Relaxed structures from a DFT study of C on O's site next to N on O's site in SiO2 (P3221)

They can include metastable forms, forms that only their symmetry keeps from distorting, and reference structures, such as a clean host or a free molecule. Many lattices were held, and may come from another functional. Learned potentials proposed many of the starting structures, and made any amorphous part.

A supercell with the defect (1 C, 1 N, 46 O and 24 Si atoms, net moment 1 μB), relaxed in r2SCAN:
72
Lattice="0 -8.5203 -5.416 0 8.5203 -5.416 9.8384 0 -5.416" pbc="T T T"
Si 8.839 1.849 -14.376
O 7.88 0.67 -13.872
O 6.186 -1.213 -13.233
O 9.012 2.961 -13.217
Si 7.037 0.022 -12.655
Si 9.306 -4.29 -12.591
Si 9.805 4.232 -12.613
O 8.524 -2.938 -12.152
O 6.008 1.111 -12.06
O 8.742 5.215 -11.903
O 3.117 -0.764 -11.467
O 8.054 -0.474 -11.494
O 5.713 3.677 -11.488
C 9.43 -5.431 -11.127
Si 8.584 -1.889 -10.921
Si 6.08 2.227 -10.889
Si 8.672 6.37 -10.773
Si 3.682 -2.075 -10.716
N 8.233 -5.896 -10.406
O 7.593 2.227 -10.351
O 5.11 -1.68 -10.07
O 2.494 2.65 -10.068
O 7.63 -2.416 -9.737
O 5.027 1.844 -9.734
O 7.544 5.994 -9.694
O 5.501 -6.523 -9.645
O 2.711 -2.62 -9.532
O 0.416 1.208 -9.446
Si 8.639 2.051 -9.142
Si 6.22 -2.171 -9.006
Si 3.598 2.061 -9.018
Si 6.106 6.258 -9.041
Si 1.27 -2.449 -8.804
O 3.112 0.626 -8.457
O 5.493 4.883 -8.478
O 5.781 -3.576 -8.359
O 8.337 0.706 -8.297
O 8.437 3.386 -8.251
O 0.831 -3.778 -7.95
O 3.889 -5.336 -7.925
O 6.399 -1.055 -7.857
O 1.321 -1.204 -7.773
O 3.792 3.058 -7.758
Si 4.803 -4.204 -7.243
Si 2.242 0.006 -7.243
Si 7.409 0 -7.175
Si 4.767 4.219 -7.2
O 1.505 -7.32 -6.586
O 3.847 -3.065 -6.626
O 1.326 1.136 -6.548
O 6.495 1.116 -6.462
O 3.861 5.278 -6.4
O 5.928 3.669 -6.211
O 8.356 -0.74 -6.088
O 3.249 -0.555 -6.11
O 1.034 3.705 -6.098
Si 3.728 -1.947 -5.468
Si 6.532 2.378 -5.455
Si 1.409 2.285 -5.412
Si 1.097 -6.471 -5.266
O 0.228 -1.735 -4.885
O 5.154 -1.67 -4.781
O 2.903 2.361 -4.798
O 0.23 6.439 -4.568
O 2.684 -2.483 -4.36
O 0.319 1.945 -4.264
Si 1.248 -2.163 -3.701
Si 3.974 2.02 -3.626
O 0.733 -3.5 -2.961
O 3.498 0.644 -2.892
O 1.403 -0.956 -2.641
Si 2.405 0.035 -1.846

A supercell with the defect (1 C, 1 N, 46 O and 24 Si atoms, net moment 1 μB), relaxed in HSE06:
72
Lattice="0 -8.5203 -5.416 0 8.5203 -5.416 9.8384 0 -5.416" pbc="T T T"
Si 8.842 1.857 -14.382
O 7.874 0.695 -13.868
O 6.204 -1.207 -13.24
O 9.035 2.971 -13.237
Si 7.045 0.027 -12.658
Si 9.312 -4.293 -12.588
Si 9.82 4.231 -12.612
O 8.535 -2.942 -12.148
O 6.013 1.097 -12.048
O 8.752 5.189 -11.885
O 3.113 -0.791 -11.487
O 8.068 -0.474 -11.511
O 5.723 3.661 -11.501
C 9.419 -5.444 -11.131
Si 8.578 -1.888 -10.927
Si 6.071 2.217 -10.887
Si 8.667 6.352 -10.771
Si 3.674 -2.085 -10.712
N 8.235 -5.896 -10.411
O 7.57 2.212 -10.325
O 2.469 2.663 -10.055
O 5.083 -1.671 -10.045
O 7.602 -2.408 -9.763
O 4.997 1.849 -9.752
O 5.495 -6.514 -9.653
O 7.517 5.992 -9.717
O 2.69 -2.625 -9.543
O 0.406 1.201 -9.457
Si 8.637 2.057 -9.137
Si 6.212 -2.158 -9.007
Si 3.582 2.072 -9.021
Si 6.096 6.265 -9.041
Si 1.264 -2.453 -8.797
O 3.099 0.641 -8.457
O 5.486 4.897 -8.469
O 5.794 -3.559 -8.345
O 8.352 0.723 -8.274
O 8.453 3.399 -8.261
O 3.9 -5.318 -7.941
O 0.839 -3.777 -7.933
O 6.414 -1.04 -7.87
O 1.33 -1.206 -7.776
O 3.794 3.065 -7.766
Si 4.816 -4.202 -7.243
Si 2.245 0.003 -7.246
Si 7.427 -0.005 -7.171
Si 4.774 4.213 -7.2
O 1.523 -7.323 -6.574
O 3.864 -3.074 -6.614
O 1.331 1.119 -6.536
O 6.512 1.089 -6.435
O 3.883 5.258 -6.372
O 5.94 3.642 -6.236
O 8.372 -0.767 -6.104
O 3.262 -0.564 -6.131
O 1.05 3.688 -6.111
Si 3.724 -1.949 -5.471
Si 6.536 2.367 -5.456
Si 1.407 2.275 -5.413
Si 1.09 -6.475 -5.267
O 0.208 -1.733 -4.871
O 5.131 -1.658 -4.761
O 2.893 2.347 -4.786
O 0.206 6.426 -4.541
O 2.662 -2.481 -4.383
O 0.305 1.949 -4.279
Si 1.244 -2.149 -3.703
Si 3.975 2.027 -3.626
O 0.739 -3.471 -2.939
O 3.513 0.661 -2.873
O 1.418 -0.929 -2.667
Si 2.415 0.039 -1.848

A supercell with the defect (1 C, 1 N, 46 O and 24 Si atoms, net moment 1 μB), relaxed in PBEsol:
72
Lattice="0 -8.5203 -5.416 0 8.5203 -5.416 9.8384 0 -5.416" pbc="T T T"
Si 8.845 1.834 -14.372
O 7.876 0.643 -13.889
O 6.162 -1.226 -13.214
O 8.994 2.947 -13.202
Si 7.025 0.019 -12.653
Si 9.303 -4.296 -12.586
Si 9.795 4.233 -12.617
O 8.517 -2.926 -12.169
O 5.988 1.125 -12.08
O 8.719 5.227 -11.923
O 8.044 -0.459 -11.476
O 5.71 3.701 -11.472
O 3.115 -0.743 -11.446
C 9.418 -5.431 -11.119
Si 8.591 -1.885 -10.922
Si 6.082 2.235 -10.893
Si 8.678 6.374 -10.771
Si 3.689 -2.068 -10.711
N 8.242 -5.896 -10.409
O 7.611 2.23 -10.378
O 5.135 -1.668 -10.088
O 2.502 2.67 -10.07
O 7.658 -2.432 -9.717
O 5.043 1.836 -9.72
O 7.565 5.985 -9.669
O 5.512 -6.522 -9.631
O 2.738 -2.626 -9.508
O 0.43 1.194 -9.445
Si 8.64 2.049 -9.144
Si 6.229 -2.181 -9.006
Si 3.6 2.056 -9.017
Si 6.107 6.253 -9.042
Si 1.278 -2.459 -8.798
O 3.111 0.605 -8.475
O 5.478 4.866 -8.502
O 5.778 -3.601 -8.381
O 8.336 0.688 -8.311
O 8.414 3.389 -8.252
O 3.867 -5.349 -7.904
O 0.84 -3.799 -7.95
O 1.302 -1.213 -7.756
O 6.387 -1.073 -7.834
O 3.784 3.038 -7.733
Si 4.792 -4.202 -7.244
Si 2.233 0.008 -7.245
Si 7.404 -0.001 -7.172
Si 4.761 4.22 -7.2
O 1.506 -7.294 -6.606
O 3.83 -3.047 -6.646
O 1.308 1.153 -6.566
O 6.479 1.128 -6.474
O 3.841 5.288 -6.412
O 5.937 3.698 -6.198
O 8.359 -0.718 -6.065
O 3.246 -0.529 -6.093
O 1.031 3.728 -6.086
Si 3.734 -1.935 -5.469
Si 6.531 2.388 -5.453
Si 1.41 2.295 -5.414
Si 1.097 -6.456 -5.269
O 0.251 -1.72 -4.905
O 5.18 -1.654 -4.803
O 2.917 2.373 -4.812
O 0.257 6.434 -4.587
O 2.707 -2.489 -4.341
O 0.335 1.941 -4.247
Si 1.253 -2.167 -3.703
Si 3.974 2.017 -3.624
O 0.726 -3.52 -2.986
O 3.501 0.621 -2.91
O 1.386 -0.966 -2.621
Si 2.402 0.037 -1.845

A supercell with the defect (1 C, 1 N, 46 O and 24 Si atoms, net moment 1 μB), relaxed in RPBE:
72
Lattice="0 -8.5203 -5.416 0 8.5203 -5.416 9.8384 0 -5.416" pbc="T T T"
Si 8.836 1.83 -14.375
O 7.887 0.611 -13.898
O 6.16 -1.243 -13.196
O 8.949 2.942 -13.19
Si 9.307 -4.292 -12.591
Si 7.033 0.009 -12.646
Si 9.771 4.23 -12.622
O 8.521 -2.919 -12.165
O 5.991 1.123 -12.08
O 8.704 5.265 -11.96
O 8.058 -0.452 -11.457
O 5.713 3.71 -11.462
O 3.12 -0.695 -11.416
C 9.426 -5.414 -11.114
Si 8.607 -1.885 -10.906
Si 6.099 2.239 -10.891
Si 8.681 6.395 -10.782
Si 3.695 -2.05 -10.724
N 8.23 -5.892 -10.411
O 7.643 2.252 -10.403
O 5.162 -1.674 -10.118
O 2.53 2.668 -10.096
O 7.684 -2.438 -9.686
O 5.081 1.826 -9.696
O 7.591 5.977 -9.659
O 5.51 -6.536 -9.622
O 2.757 -2.63 -9.511
O 0.437 1.202 -9.439
Si 8.644 2.04 -9.144
Si 6.232 -2.194 -9.006
Si 3.617 2.05 -9.02
Si 6.122 6.248 -9.042
Si 1.287 -2.454 -8.814
O 3.129 0.594 -8.475
O 5.489 4.849 -8.52
O 5.769 -3.623 -8.394
O 8.311 0.664 -8.334
O 8.405 3.377 -8.241
O 0.847 -3.807 -7.971
O 3.846 -5.367 -7.882
O 1.3 -1.213 -7.755
O 6.348 -1.085 -7.821
O 3.771 3.041 -7.731
Si 4.782 -4.209 -7.241
Si 2.237 0.009 -7.24
Si 7.369 0.006 -7.177
Si 4.747 4.236 -7.208
O 1.473 -7.283 -6.629
O 3.82 -3.046 -6.644
O 1.299 1.155 -6.567
O 6.438 1.158 -6.51
O 3.809 5.329 -6.463
O 5.908 3.736 -6.166
O 3.251 -0.517 -6.076
O 0.993 3.735 -6.063
O 8.332 -0.684 -6.05
Si 3.748 -1.93 -5.46
Si 6.513 2.401 -5.458
Si 1.404 2.297 -5.407
Si 1.101 -6.448 -5.271
O 0.279 -1.721 -4.903
O 5.208 -1.642 -4.814
O 2.923 2.4 -4.825
O 0.279 6.458 -4.619
O 2.738 -2.492 -4.311
O 0.355 1.916 -4.216
Si 1.267 -2.191 -3.689
Si 3.962 2.011 -3.624
O 0.736 -3.569 -3.008
O 3.473 0.6 -2.936
O 1.366 -1.009 -2.573
Si 2.383 0.036 -1.84
